Relaxed structures: Fm-3m RbF(100) on Pnma CaZrO3(010)

2 cells of RbF(100) on 1 of CaZrO3(010), with [010] along [001]; the film is strained by +3.2% and −0.3% in the plane and −0.3% along its normal. The learned potential PET-MAD placed the film on the substrate, for up to three pairs of terminations. DFT then relaxed up to 6 Å on each side of the interface, with the rest of the substrate held and the rest of the film rigid, and the same atoms of each slab alone.

The interface (10 Ca, 14 F, 30 O, 14 Rb and 10 Zr atoms), relaxed in r2SCAN+rVV10:
78
Lattice="5.572 0 0 0 5.7655 0 0 0 50.4" pbc="T T F"
O 3.321 2.58 6.684
O 5.037 5.459 6.684
Ca 2.929 0.346 6.862
Ca 5.432 3.229 6.863
O 1.045 1.763 8.204
O 1.741 4.645 8.201
Zr 0.021 0.01 8.619
Zr 2.767 2.892 8.619
O 3.823 1.065 9.042
O 4.538 3.946 9.04
O 0.596 0.247 10.661
Ca 5.514 2.579 10.667
O 2.19 3.131 10.661
Ca 2.843 5.461 10.667
O 3.882 1.151 12.191
O 4.475 4.034 12.191
Zr 0 0 12.645
Zr 2.786 2.883 12.645
O 1.096 1.732 13.1
O 1.69 4.615 13.1
Ca 2.711 0.302 14.645
O 3.383 2.644 14.645
Ca 0.075 3.185 14.645
O 4.975 5.527 14.645
O 1.096 1.732 16.191
O 1.69 4.615 16.191
Zr 0 0 16.645
Zr 2.786 2.883 16.645
O 3.882 1.151 17.099
O 4.475 4.034 17.099
O 0.597 0.239 18.644
Ca 5.497 2.581 18.644
O 2.189 3.122 18.644
Ca 2.861 5.464 18.644
O 3.897 1.161 20.168
O 4.46 4.044 20.169
Zr 2.779 2.869 20.633
Zr 0.006 5.752 20.633
O 1.095 1.726 21.117
O 1.689 4.608 21.118
O 3.373 2.645 22.634
O 4.983 5.529 22.634
Ca 2.691 0.264 22.724
Ca 0.092 3.147 22.724
O 1.167 1.624 24.248
O 1.618 4.507 24.249
Zr 2.855 2.88 24.588
Zr 5.5 5.762 24.588
O 3.874 1.116 24.917
O 4.483 3.997 24.914
F 2.621 2.837 26.832
F 0.159 5.718 26.833
Rb 5.517 2.73 26.972
Rb 2.833 5.614 26.971
Rb 2.744 2.798 29.732
Rb 5.57 5.679 29.736
F 5.526 2.805 29.787
F 2.786 5.69 29.787
F 2.768 2.792 32.536
Rb 5.554 2.792 32.536
Rb 2.768 5.675 32.536
F 5.554 5.675 32.536
Rb 2.768 2.792 35.321
F 5.554 2.792 35.321
F 2.768 5.675 35.321
Rb 5.554 5.675 35.321
F 2.768 2.792 38.107
Rb 5.554 2.792 38.107
Rb 2.768 5.675 38.107
F 5.554 5.675 38.107
Rb 2.778 2.801 40.89
F 5.553 2.793 40.92
F 2.767 5.676 40.92
Rb 5.564 5.684 40.89
F 2.766 2.789 43.631
F 5.552 5.672 43.631
Rb 5.553 2.792 43.681
Rb 2.767 5.675 43.681

The strained slab of Fm-3m RbF(100) alone (14 F and 14 Rb atoms), relaxed in r2SCAN+rVV10:
28
Lattice="5.572 0 0 0 5.7655 0 0 0 30.24" pbc="T T F"
F 2.767 2.786 6.811
Rb 5.553 2.787 6.759
Rb 2.767 5.67 6.759
F 5.552 5.669 6.811
F 5.552 2.787 9.526
F 2.766 5.67 9.526
Rb 2.768 2.787 9.556
Rb 5.554 5.669 9.556
F 2.769 2.786 12.336
Rb 5.555 2.786 12.336
Rb 2.769 5.668 12.336
F 5.555 5.668 12.336
Rb 2.769 2.786 15.122
F 5.555 2.786 15.122
F 2.769 5.668 15.122
Rb 5.555 5.668 15.122
F 2.769 2.786 17.907
Rb 5.555 2.786 17.907
Rb 2.769 5.668 17.907
F 5.555 5.668 17.907
Rb 2.778 2.795 20.69
F 5.554 2.787 20.72
F 2.768 5.67 20.72
Rb 5.564 5.678 20.69
F 2.767 2.784 23.431
F 5.553 5.666 23.431
Rb 5.554 2.786 23.481
Rb 2.768 5.669 23.481

The interface (10 Ca, 14 F, 30 O, 14 Rb and 10 Zr atoms), relaxed in r2SCAN+rVV10:
78
Lattice="5.572 0 0 0 5.7655 0 0 0 51.2" pbc="T T F"
O 3.847 1.101 6.861
O 4.512 3.982 6.859
Zr 5.446 0.007 7.284
Zr 2.91 2.891 7.284
O 1.19 1.575 7.64
O 1.596 4.459 7.64
Ca 2.647 0.253 9.079
Ca 0.138 3.135 9.081
O 3.409 2.646 9.196
O 4.949 5.529 9.196
O 1.104 1.714 10.72
O 1.682 4.597 10.72
Zr 2.782 2.864 11.204
Zr 0.004 5.747 11.205
O 3.882 1.151 11.648
O 4.475 4.034 11.648
O 0.597 0.239 13.193
Ca 5.497 2.581 13.193
O 2.189 3.122 13.193
Ca 2.861 5.464 13.193
O 3.882 1.151 14.739
O 4.475 4.034 14.739
Zr 0 0 15.193
Zr 2.786 2.883 15.193
O 1.096 1.732 15.647
O 1.69 4.615 15.647
Ca 2.711 0.302 17.192
O 3.383 2.644 17.192
Ca 0.075 3.185 17.192
O 4.975 5.527 17.192
O 1.096 1.732 18.738
O 1.69 4.615 18.738
Zr 0 0 19.192
Zr 2.786 2.883 19.192
O 3.882 1.151 19.646
O 4.475 4.034 19.646
O 0.607 0.243 21.187
Ca 5.501 2.577 21.163
O 2.178 3.126 21.187
Ca 2.856 5.46 21.162
O 3.846 1.095 22.748
O 4.51 3.978 22.748
Zr 0 0.01 23.21
Zr 2.784 2.893 23.21
O 1.085 1.722 23.693
O 1.698 4.604 23.694
Ca 2.849 0.362 25.026
Ca 5.505 3.244 25.026
O 3.38 2.578 25.138
O 4.975 5.461 25.138
F 2.638 0.285 27.389
F 0.14 3.168 27.39
Rb 5.48 0.369 27.609
Rb 2.869 3.251 27.609
Rb 2.744 0.273 30.314
Rb 0.016 3.156 30.314
F 5.529 0.257 30.39
F 2.803 3.139 30.39
F 2.769 0.268 33.121
Rb 5.556 0.268 33.121
Rb 2.769 3.151 33.121
F 5.556 3.151 33.121
Rb 2.769 0.268 35.906
F 5.556 0.268 35.906
F 2.769 3.151 35.906
Rb 5.556 3.151 35.906
F 2.769 0.268 38.692
Rb 5.556 0.268 38.692
Rb 2.769 3.151 38.692
F 5.556 3.151 38.692
Rb 2.779 0.277 41.475
F 5.555 0.269 41.505
F 2.769 3.152 41.505
Rb 5.565 3.16 41.475
F 2.768 0.266 44.215
F 5.554 3.149 44.215
Rb 5.555 0.269 44.266
Rb 2.769 3.152 44.266
